Relaxed structures from a DFT study of the etch step *AgBr + *Br → AgBr2(g) (the Ag is an adatom, and takes Br from the terrace) on Ag(111) with 3.5 Br per nm² on its terrace

They can include metastable forms and reference structures, such as a clean host or a free molecule. Learned potentials proposed many of the starting structures, and made any amorphous part.

A slab (Ag65Br5), relaxed in r2SCAN+rVV10 with the first 32 atoms held:
70
Lattice="11.5303 0 0 -5.7651 9.9855 0 0 0 22.5" pbc="T T F"
Ag 0 1.664 6
Ag 2.883 1.664 6
Ag 5.765 1.664 6
Ag 8.648 1.664 6
Ag -1.441 4.161 6
Ag 1.441 4.161 6
Ag 4.324 4.161 6
Ag 7.206 4.161 6
Ag -2.883 6.657 6
Ag 0 6.657 6
Ag 2.883 6.657 6
Ag 5.765 6.657 6
Ag -4.324 9.153 6
Ag -1.441 9.153 6
Ag 1.441 9.153 6
Ag 4.324 9.153 6
Ag 1.441 0.832 8.354
Ag 4.324 0.832 8.354
Ag 7.206 0.832 8.354
Ag 10.089 0.832 8.354
Ag 0 3.329 8.354
Ag 2.883 3.329 8.354
Ag 5.765 3.329 8.354
Ag 8.648 3.329 8.354
Ag -1.441 5.825 8.354
Ag 1.441 5.825 8.354
Ag 4.324 5.825 8.354
Ag 7.206 5.825 8.354
Ag -2.883 8.321 8.354
Ag 0 8.321 8.354
Ag 2.883 8.321 8.354
Ag 5.765 8.321 8.354
Ag 2.873 0.004 10.712
Ag 5.738 0.003 10.671
Ag 8.669 0.015 10.68
Ag 1.441 2.5 10.7
Ag 4.322 2.476 10.715
Ag 7.211 2.499 10.704
Ag 10.083 2.499 10.726
Ag -2.878 5.01 10.718
Ag -0.004 4.981 10.719
Ag 2.878 4.977 10.677
Ag 5.776 4.999 10.71
Ag -4.316 7.48 10.735
Ag -1.447 7.474 10.721
Ag 1.443 7.494 10.665
Ag 4.331 7.49 10.68
Ag -5.75 9.981 10.726
Ag 1.435 9.162 12.893
Ag -0.028 1.65 13.044
Ag 4.323 4.15 13.005
Ag -1.389 4.164 13.04
Ag 7.15 4.154 13.038
Ag 2.882 6.61 12.966
Ag -1.391 9.166 13.03
Ag 4.31 9.17 13.041
Ag 2.908 1.658 13.06
Ag 5.743 1.69 13.059
Ag 8.658 1.678 13.074
Ag 1.457 4.208 13.074
Ag -2.871 6.634 13.119
Ag 5.749 6.636 13.056
Ag 0.038 6.672 13.081
Ag -4.366 9.161 13.051
Br 1.403 2.507 15.207
Br 8.653 4.567 15.22
Ag 1.695 7.73 15.166
Br -2.849 8.575 15.2
Br 7.136 0.629 15.304
Br 4.464 7.629 15.378

A slab (Ag65Br5), relaxed in r2SCAN+rVV10 with the first 32 atoms held:
70
Lattice="11.5303 0 0 -5.7651 9.9855 0 0 0 22.5" pbc="T T F"
Ag 0 1.664 6
Ag 2.883 1.664 6
Ag 5.765 1.664 6
Ag 8.648 1.664 6
Ag -1.441 4.161 6
Ag 1.441 4.161 6
Ag 4.324 4.161 6
Ag 7.206 4.161 6
Ag -2.883 6.657 6
Ag 0 6.657 6
Ag 2.883 6.657 6
Ag 5.765 6.657 6
Ag -4.324 9.153 6
Ag -1.441 9.153 6
Ag 1.441 9.153 6
Ag 4.324 9.153 6
Ag 1.441 0.832 8.354
Ag 4.324 0.832 8.354
Ag 7.206 0.832 8.354
Ag 10.089 0.832 8.354
Ag 0 3.329 8.354
Ag 2.883 3.329 8.354
Ag 5.765 3.329 8.354
Ag 8.648 3.329 8.354
Ag -1.441 5.825 8.354
Ag 1.441 5.825 8.354
Ag 4.324 5.825 8.354
Ag 7.206 5.825 8.354
Ag -2.883 8.321 8.354
Ag 0 8.321 8.354
Ag 2.883 8.321 8.354
Ag 5.765 8.321 8.354
Ag 2.887 0.001 10.714
Ag 8.645 0.001 10.707
Ag -1.435 2.496 10.727
Ag 1.464 2.474 10.71
Ag 4.302 2.49 10.733
Ag 7.205 2.491 10.712
Ag -2.877 4.993 10.691
Ag -0.019 4.986 10.674
Ag 2.895 4.985 10.655
Ag 5.774 4.987 10.709
Ag -1.448 7.489 10.735
Ag 1.435 7.501 10.682
Ag 4.341 7.501 10.691
Ag 7.208 7.481 10.742
Ag 0.007 9.977 10.699
Ag 5.762 9.983 10.694
Ag 2.9 6.685 12.925
Ag -0.024 1.71 13.019
Ag 5.812 1.697 13.005
Ag 8.655 1.688 13.049
Ag 4.309 4.142 13.049
Ag 1.444 4.155 12.978
Ag 7.187 4.152 13.028
Ag -4.317 9.102 13.043
Ag 4.363 9.143 13.034
Ag -1.387 4.171 13.072
Ag 0.003 6.634 13.057
Ag 5.764 6.647 13.074
Ag -2.884 6.664 13.07
Ag -1.439 9.094 13.052
Ag 1.404 9.103 13.063
Ag 2.873 1.672 13.151
Ag 1.619 5.844 15.137
Br 0.987 0.641 15.212
Br 4.717 0.725 15.192
Br 8.602 4.927 15.219
Br 2.885 9.937 15.181
Br 4.361 5.664 15.403

A slab (Ag65Br5), relaxed in r2SCAN+rVV10 with the first 32 atoms held:
70
Lattice="11.5303 0 0 -5.7651 9.9855 0 0 0 22.5" pbc="T T F"
Ag 0 1.664 6
Ag 2.883 1.664 6
Ag 5.765 1.664 6
Ag 8.648 1.664 6
Ag -1.441 4.161 6
Ag 1.441 4.161 6
Ag 4.324 4.161 6
Ag 7.206 4.161 6
Ag -2.883 6.657 6
Ag 0 6.657 6
Ag 2.883 6.657 6
Ag 5.765 6.657 6
Ag -4.324 9.153 6
Ag -1.441 9.153 6
Ag 1.441 9.153 6
Ag 4.324 9.153 6
Ag 1.441 0.832 8.354
Ag 4.324 0.832 8.354
Ag 7.206 0.832 8.354
Ag 10.089 0.832 8.354
Ag 0 3.329 8.354
Ag 2.883 3.329 8.354
Ag 5.765 3.329 8.354
Ag 8.648 3.329 8.354
Ag -1.441 5.825 8.354
Ag 1.441 5.825 8.354
Ag 4.324 5.825 8.354
Ag 7.206 5.825 8.354
Ag -2.883 8.321 8.354
Ag 0 8.321 8.354
Ag 2.883 8.321 8.354
Ag 5.765 8.321 8.354
Ag -0.005 0.007 10.701
Ag 2.894 0.012 10.729
Ag -1.431 2.491 10.725
Ag 1.455 2.491 10.72
Ag 4.31 2.491 10.724
Ag 7.212 2.499 10.708
Ag -0.013 4.979 10.671
Ag 2.898 4.98 10.678
Ag 5.767 4.977 10.704
Ag 8.637 4.986 10.708
Ag -4.313 7.503 10.714
Ag -1.47 7.485 10.681
Ag 1.441 7.511 10.672
Ag 4.323 7.505 10.691
Ag 0.007 9.982 10.728
Ag 2.871 9.98 10.712
Ag -0.038 6.651 12.911
Ag 5.797 1.611 13.019
Ag 8.658 1.701 13.027
Ag 1.447 4.176 13.044
Ag 2.9 6.661 13
Ag 5.753 6.659 13.006
Ag -4.325 9.1 13.049
Ag -1.464 9.144 13.05
Ag 4.359 9.116 13.038
Ag -0.01 1.695 13.058
Ag 2.934 1.695 13.096
Ag 7.153 4.145 13.063
Ag -1.393 4.158 13.056
Ag 4.275 4.237 13.064
Ag -2.914 6.665 13.061
Ag 1.44 9.12 13.107
Ag 1.307 5.981 15.135
Br 8.829 0.129 15.192
Br 1.41 0.77 15.184
Br 4.973 2.826 15.221
Br 8.657 4.928 15.203
Br -0.381 8.168 15.4

A slab (Ag64Br3), relaxed in r2SCAN+rVV10 with the first 32 atoms held:
67
Lattice="11.5303 0 0 -5.7651 9.9855 0 0 0 22.5" pbc="T T F"
Ag 0 1.664 6
Ag 2.883 1.664 6
Ag 5.765 1.664 6
Ag 8.648 1.664 6
Ag -1.441 4.161 6
Ag 1.441 4.161 6
Ag 4.324 4.161 6
Ag 7.206 4.161 6
Ag -2.883 6.657 6
Ag 0 6.657 6
Ag 2.883 6.657 6
Ag 5.765 6.657 6
Ag -4.324 9.153 6
Ag -1.441 9.153 6
Ag 1.441 9.153 6
Ag 4.324 9.153 6
Ag 1.441 0.832 8.354
Ag 4.324 0.832 8.354
Ag 7.206 0.832 8.354
Ag 10.089 0.832 8.354
Ag 0 3.329 8.354
Ag 2.883 3.329 8.354
Ag 5.765 3.329 8.354
Ag 8.648 3.329 8.354
Ag -1.441 5.825 8.354
Ag 1.441 5.825 8.354
Ag 4.324 5.825 8.354
Ag 7.206 5.825 8.354
Ag -2.883 8.321 8.354
Ag 0 8.321 8.354
Ag 2.883 8.321 8.354
Ag 5.765 8.321 8.354
Ag 2.876 0.006 10.697
Ag 5.776 0.015 10.718
Ag 8.645 0.001 10.707
Ag 11.524 0.004 10.723
Ag -1.435 2.484 10.719
Ag 1.44 2.492 10.696
Ag 4.316 2.492 10.716
Ag 7.208 2.495 10.71
Ag -0.003 4.996 10.669
Ag 2.899 4.984 10.699
Ag 5.764 4.982 10.688
Ag 8.625 4.984 10.696
Ag -4.321 7.508 10.706
Ag -1.446 7.484 10.676
Ag 1.438 7.502 10.695
Ag 4.319 7.501 10.701
Ag 5.764 1.602 13.046
Ag 2.913 1.686 13.032
Ag 8.656 1.712 13.041
Ag -1.433 4.195 13.022
Ag 1.418 4.194 13.011
Ag -0.014 6.647 13.035
Ag 2.864 6.649 13.022
Ag -2.869 6.652 13.032
Ag 5.766 6.652 13.007
Ag -1.445 9.116 13.007
Ag 4.348 9.109 13.047
Ag -0.031 1.715 13.056
Ag 4.27 4.211 13.056
Ag 7.25 4.202 13.055
Ag -4.312 9.087 13.065
Ag 1.402 9.104 13.064
Br 8.663 0.023 15.185
Br 1.459 0.849 15.181
Br 5.748 3.304 15.171

A slab (Ag64Br3), relaxed in r2SCAN+rVV10 with the first 32 atoms held:
67
Lattice="11.5303 0 0 -5.7651 9.9855 0 0 0 22.5" pbc="T T F"
Ag 0 1.664 6
Ag 2.883 1.664 6
Ag 5.765 1.664 6
Ag 8.648 1.664 6
Ag -1.441 4.161 6
Ag 1.441 4.161 6
Ag 4.324 4.161 6
Ag 7.206 4.161 6
Ag -2.883 6.657 6
Ag 0 6.657 6
Ag 2.883 6.657 6
Ag 5.765 6.657 6
Ag -4.324 9.153 6
Ag -1.441 9.153 6
Ag 1.441 9.153 6
Ag 4.324 9.153 6
Ag 1.441 0.832 8.354
Ag 4.324 0.832 8.354
Ag 7.206 0.832 8.354
Ag 10.089 0.832 8.354
Ag 0 3.329 8.354
Ag 2.883 3.329 8.354
Ag 5.765 3.329 8.354
Ag 8.648 3.329 8.354
Ag -1.441 5.825 8.354
Ag 1.441 5.825 8.354
Ag 4.324 5.825 8.354
Ag 7.206 5.825 8.354
Ag -2.883 8.321 8.354
Ag 0 8.321 8.354
Ag 2.883 8.321 8.354
Ag 5.765 8.321 8.354
Ag 0.012 0.011 10.727
Ag 5.748 0.009 10.727
Ag -1.442 2.501 10.691
Ag 1.429 2.503 10.7
Ag 4.332 2.503 10.702
Ag 7.2 2.501 10.693
Ag -0.004 4.987 10.691
Ag 2.881 4.976 10.724
Ag 5.766 4.989 10.692
Ag 8.645 4.995 10.742
Ag -4.32 7.49 10.692
Ag -1.449 7.491 10.693
Ag 1.44 7.488 10.675
Ag 4.323 7.49 10.675
Ag -2.884 9.974 10.702
Ag 2.881 9.984 10.674
Ag 8.646 1.631 12.996
Ag 2.879 1.664 12.982
Ag -1.465 4.169 13.049
Ag 0.025 6.67 12.996
Ag 2.883 6.684 13.032
Ag 5.737 6.672 12.992
Ag 1.464 9.138 13.032
Ag 4.299 9.139 13.032
Ag -0.015 1.619 13.061
Ag 5.776 1.615 13.062
Ag 1.475 4.195 13.058
Ag 4.29 4.196 13.059
Ag 7.23 4.172 13.05
Ag -2.885 6.626 13.051
Ag -4.375 9.165 13.06
Ag -1.395 9.164 13.061
Br 0.012 3.329 15.208
Br 5.754 3.324 15.206
Br -2.884 8.327 15.207

A slab (Ag64Br3), relaxed in r2SCAN+rVV10 with the first 32 atoms held:
67
Lattice="11.5303 0 0 -5.7651 9.9855 0 0 0 22.5" pbc="T T F"
Ag 0 1.664 6
Ag 2.883 1.664 6
Ag 5.765 1.664 6
Ag 8.648 1.664 6
Ag -1.441 4.161 6
Ag 1.441 4.161 6
Ag 4.324 4.161 6
Ag 7.206 4.161 6
Ag -2.883 6.657 6
Ag 0 6.657 6
Ag 2.883 6.657 6
Ag 5.765 6.657 6
Ag -4.324 9.153 6
Ag -1.441 9.153 6
Ag 1.441 9.153 6
Ag 4.324 9.153 6
Ag 1.441 0.832 8.354
Ag 4.324 0.832 8.354
Ag 7.206 0.832 8.354
Ag 10.089 0.832 8.354
Ag 0 3.329 8.354
Ag 2.883 3.329 8.354
Ag 5.765 3.329 8.354
Ag 8.648 3.329 8.354
Ag -1.441 5.825 8.354
Ag 1.441 5.825 8.354
Ag 4.324 5.825 8.354
Ag 7.206 5.825 8.354
Ag -2.883 8.321 8.354
Ag 0 8.321 8.354
Ag 2.883 8.321 8.354
Ag 5.765 8.321 8.354
Ag 0.001 0.004 10.678
Ag 8.635 0 10.696
Ag 1.44 2.498 10.667
Ag 4.338 2.507 10.726
Ag 7.201 2.484 10.696
Ag 10.068 2.486 10.7
Ag -2.879 5.009 10.701
Ag -0.002 5.005 10.692
Ag 2.885 4.993 10.691
Ag 5.752 4.997 10.703
Ag -1.44 7.493 10.697
Ag 1.443 7.492 10.735
Ag 4.321 7.482 10.693
Ag 7.203 7.477 10.724
Ag -2.872 9.977 10.692
Ag -0.008 9.978 10.707
Ag 0.012 1.666 13.035
Ag 2.849 1.665 13.021
Ag -1.431 4.144 13.025
Ag 1.425 4.133 13.009
Ag 7.217 4.158 12.992
Ag 2.86 6.663 13.044
Ag 1.451 9.114 13.045
Ag -4.343 9.181 13.025
Ag -1.475 9.194 13.035
Ag 4.345 9.169 12.993
Ag 5.722 1.685 13.054
Ag 8.703 1.692 13.064
Ag 4.308 4.116 13.057
Ag -2.908 6.628 13.062
Ag 0.021 6.611 13.054
Ag 5.803 6.689 13.059
Br 7.197 0.821 15.189
Br 4.332 5.821 15.201
Br -1.425 7.524 15.196

A slab (Ag65Br5), relaxed in r2SCAN+rVV10 with the first 32 atoms held:
70
Lattice="11.5303 0 0 -5.7651 9.9855 0 0 0 22.5" pbc="T T F"
Ag 0 1.664 6
Ag 2.883 1.664 6
Ag 5.765 1.664 6
Ag 8.648 1.664 6
Ag -1.441 4.161 6
Ag 1.441 4.161 6
Ag 4.324 4.161 6
Ag 7.206 4.161 6
Ag -2.883 6.657 6
Ag 0 6.657 6
Ag 2.883 6.657 6
Ag 5.765 6.657 6
Ag -4.324 9.153 6
Ag -1.441 9.153 6
Ag 1.441 9.153 6
Ag 4.324 9.153 6
Ag 1.441 0.832 8.354
Ag 4.324 0.832 8.354
Ag 7.206 0.832 8.354
Ag 10.089 0.832 8.354
Ag 0 3.329 8.354
Ag 2.883 3.329 8.354
Ag 5.765 3.329 8.354
Ag 8.648 3.329 8.354
Ag -1.441 5.825 8.354
Ag 1.441 5.825 8.354
Ag 4.324 5.825 8.354
Ag 7.206 5.825 8.354
Ag -2.883 8.321 8.354
Ag 0 8.321 8.354
Ag 2.883 8.321 8.354
Ag 5.765 8.321 8.354
Ag 2.89 0.007 10.713
Ag 11.52 0.005 10.695
Ag -1.442 2.506 10.712
Ag 1.427 2.481 10.706
Ag 4.321 2.476 10.69
Ag 7.207 2.479 10.707
Ag -2.871 4.999 10.689
Ag -0.001 4.99 10.703
Ag 2.877 4.999 10.674
Ag 5.765 5.016 10.669
Ag -1.439 7.492 10.712
Ag 1.43 7.492 10.724
Ag 4.335 7.512 10.707
Ag 7.212 7.471 10.722
Ag 0 9.981 10.7
Ag 2.878 9.977 10.712
Ag 4.36 4.155 12.944
Ag 8.588 1.701 13.031
Ag -1.452 4.121 13.034
Ag 1.449 4.172 13.011
Ag 7.191 4.175 12.994
Ag 2.883 6.652 13.014
Ag -4.326 9.145 13.004
Ag -1.486 9.136 13.043
Ag 1.461 9.138 13.045
Ag 0.039 1.668 13.055
Ag 2.894 1.654 13.065
Ag 5.754 1.71 13.057
Ag 5.782 6.643 13.079
Ag -2.923 6.671 13.07
Ag 0.048 6.664 13.059
Ag 4.333 9.124 13.061
Br 9.992 0.912 15.174
Br -1.401 5.776 15.191
Br -0.021 9.973 15.189
Ag 3.072 4.9 15.326
Br 1.936 2.663 15.524
Br 4.433 7.009 15.55

A slab (Ag65Br5), relaxed in r2SCAN+rVV10 with the first 32 atoms held:
70
Lattice="11.5303 0 0 -5.7651 9.9855 0 0 0 22.5" pbc="T T F"
Ag 0 1.664 6
Ag 2.883 1.664 6
Ag 5.765 1.664 6
Ag 8.648 1.664 6
Ag -1.441 4.161 6
Ag 1.441 4.161 6
Ag 4.324 4.161 6
Ag 7.206 4.161 6
Ag -2.883 6.657 6
Ag 0 6.657 6
Ag 2.883 6.657 6
Ag 5.765 6.657 6
Ag -4.324 9.153 6
Ag -1.441 9.153 6
Ag 1.441 9.153 6
Ag 4.324 9.153 6
Ag 1.441 0.832 8.354
Ag 4.324 0.832 8.354
Ag 7.206 0.832 8.354
Ag 10.089 0.832 8.354
Ag 0 3.329 8.354
Ag 2.883 3.329 8.354
Ag 5.765 3.329 8.354
Ag 8.648 3.329 8.354
Ag -1.441 5.825 8.354
Ag 1.441 5.825 8.354
Ag 4.324 5.825 8.354
Ag 7.206 5.825 8.354
Ag -2.883 8.321 8.354
Ag 0 8.321 8.354
Ag 2.883 8.321 8.354
Ag 5.765 8.321 8.354
Ag 2.872 0.01 10.714
Ag 5.773 0.004 10.696
Ag 1.446 2.471 10.683
Ag 4.333 2.481 10.714
Ag 7.204 2.503 10.715
Ag 10.082 2.494 10.721
Ag -0.02 5.007 10.684
Ag 2.89 4.997 10.667
Ag 5.772 4.981 10.704
Ag 8.64 4.994 10.691
Ag -4.316 7.494 10.711
Ag -1.437 7.473 10.713
Ag 1.433 7.504 10.71
Ag 4.319 7.502 10.702
Ag 2.887 9.981 10.715
Ag 5.762 9.983 10.692
Ag 1.419 4.146 12.923
Ag 0.016 1.693 13.042
Ag 8.698 1.687 13.034
Ag -1.409 4.156 13.042
Ag 4.324 4.186 13.031
Ag 7.171 4.16 13.044
Ag 2.906 6.645 13.023
Ag 5.755 6.648 13.019
Ag -1.444 9.149 12.999
Ag 4.308 9.118 13.043
Ag 2.873 1.655 13.067
Ag 5.728 1.675 13.058
Ag -0.008 6.65 13.066
Ag -2.884 6.694 13.054
Ag -4.29 9.13 13.054
Ag 1.432 9.114 13.058
Br 7.288 0.887 15.169
Br 8.646 4.99 15.195
Br 5.765 9.982 15.195
Ag 2.632 4.87 15.331
Br 3.798 2.644 15.537
Br 1.275 6.98 15.541

A slab (Ag65Br5), relaxed in r2SCAN+rVV10 with the first 32 atoms held:
70
Lattice="11.5303 0 0 -5.7651 9.9855 0 0 0 22.5" pbc="T T F"
Ag 0 1.664 6
Ag 2.883 1.664 6
Ag 5.765 1.664 6
Ag 8.648 1.664 6
Ag -1.441 4.161 6
Ag 1.441 4.161 6
Ag 4.324 4.161 6
Ag 7.206 4.161 6
Ag -2.883 6.657 6
Ag 0 6.657 6
Ag 2.883 6.657 6
Ag 5.765 6.657 6
Ag -4.324 9.153 6
Ag -1.441 9.153 6
Ag 1.441 9.153 6
Ag 4.324 9.153 6
Ag 1.441 0.832 8.354
Ag 4.324 0.832 8.354
Ag 7.206 0.832 8.354
Ag 10.089 0.832 8.354
Ag 0 3.329 8.354
Ag 2.883 3.329 8.354
Ag 5.765 3.329 8.354
Ag 8.648 3.329 8.354
Ag -1.441 5.825 8.354
Ag 1.441 5.825 8.354
Ag 4.324 5.825 8.354
Ag 7.206 5.825 8.354
Ag -2.883 8.321 8.354
Ag 0 8.321 8.354
Ag 2.883 8.321 8.354
Ag 5.765 8.321 8.354
Ag 2.884 0.003 10.732
Ag 8.657 0.005 10.734
Ag 11.529 -0.001 10.7
Ag -1.438 2.494 10.708
Ag 1.443 2.486 10.7
Ag 4.321 2.491 10.686
Ag 7.213 2.497 10.694
Ag -2.88 4.995 10.702
Ag -0.019 5.002 10.719
Ag 2.891 4.998 10.671
Ag 5.779 4.975 10.699
Ag -4.313 7.501 10.703
Ag -1.44 7.487 10.704
Ag 1.42 7.49 10.692
Ag 4.324 7.512 10.681
Ag 0 9.972 10.714
Ag 0.014 1.711 13.036
Ag 5.771 1.658 13.015
Ag 1.448 4.175 12.992
Ag 4.342 4.17 13.005
Ag 7.158 4.18 13.045
Ag -2.931 6.631 13.026
Ag 5.751 6.648 13
Ag 2.894 6.667 12.963
Ag -4.295 9.128 13.048
Ag 8.632 1.619 13.054
Ag 2.885 1.67 13.055
Ag -1.393 4.177 13.053
Ag 0.023 6.644 13.08
Ag 4.317 9.135 13.068
Ag -1.417 9.194 13.054
Ag 1.438 9.157 13.06
Br 0.076 0.056 15.192
Br 8.634 3.333 15.176
Br -1.588 7.518 15.19
Ag 2.923 5.098 15.329
Br 3.721 2.693 15.535
Br 2.422 7.59 15.544
